Relaxed crystal structures

Zr2Ta6C7 (Fm-3m), relaxed in r2SCAN:
{"group": "Fm-3m", "cell": {"a": 9.008}, "sites": [["Zr", "8c", 0.25, 0.25, 0.25], ["Ta", "24e", 0.2549, 0, 0], ["C", "4b", 0.5, 0.5, 0.5], ["C", "24d", 0, 0.25, 0.25]]}

Ta8C7 (Fm-3m), no spin, relaxed in r2SCAN:
{"group": "Fm-3m", "cell": {"a": 8.881}, "sites": [["Ta", "8c", 0.25, 0.25, 0.25], ["Ta", "24e", 0.2512, 0, 0], ["C", "4b", 0.5, 0.5, 0.5], ["C", "24d", 0, 0.25, 0.25]]}

ZrTaIr6 (Fm-3m), relaxed in r2SCAN:
{"group": "Fm-3m", "cell": {"a": 7.849}, "sites": [["Zr", "4a", 0, 0, 0], ["Ta", "4b", 0.5, 0.5, 0.5], ["Ir", "24d", 0, 0.25, 0.25]]}

Zr2Nb6C7 (Fm-3m), relaxed in r2SCAN:
{"group": "Fm-3m", "cell": {"a": 9.055}, "sites": [["Zr", "8c", 0.25, 0.25, 0.25], ["Nb", "24e", 0.2571, 0, 0], ["C", "4b", 0.5, 0.5, 0.5], ["C", "24d", 0, 0.25, 0.25]]}

ZrTaRe2 (Fm-3m), relaxed in r2SCAN:
{"group": "Fm-3m", "cell": {"a": 6.467}, "sites": [["Zr", "4a", 0, 0, 0], ["Ta", "4b", 0.5, 0.5, 0.5], ["Re", "8c", 0.25, 0.25, 0.25]]}

Zr2Ir6C (Fm-3m), no spin, relaxed in r2SCAN:
{"group": "Fm-3m", "cell": {"a": 8.06}, "sites": [["Zr", "8c", 0.25, 0.25, 0.25], ["Ir", "24e", 0.2555, 0, 0], ["C", "4a", 0, 0, 0]]}

ZrTaIr6B2 (Fm-3m), relaxed in r2SCAN:
{"group": "Fm-3m", "cell": {"a": 8.256}, "sites": [["Zr", "4a", 0, 0, 0], ["Ta", "4b", 0.5, 0.5, 0.5], ["Ir", "24d", 0, 0.25, 0.25], ["B", "8c", 0.25, 0.25, 0.25]]}
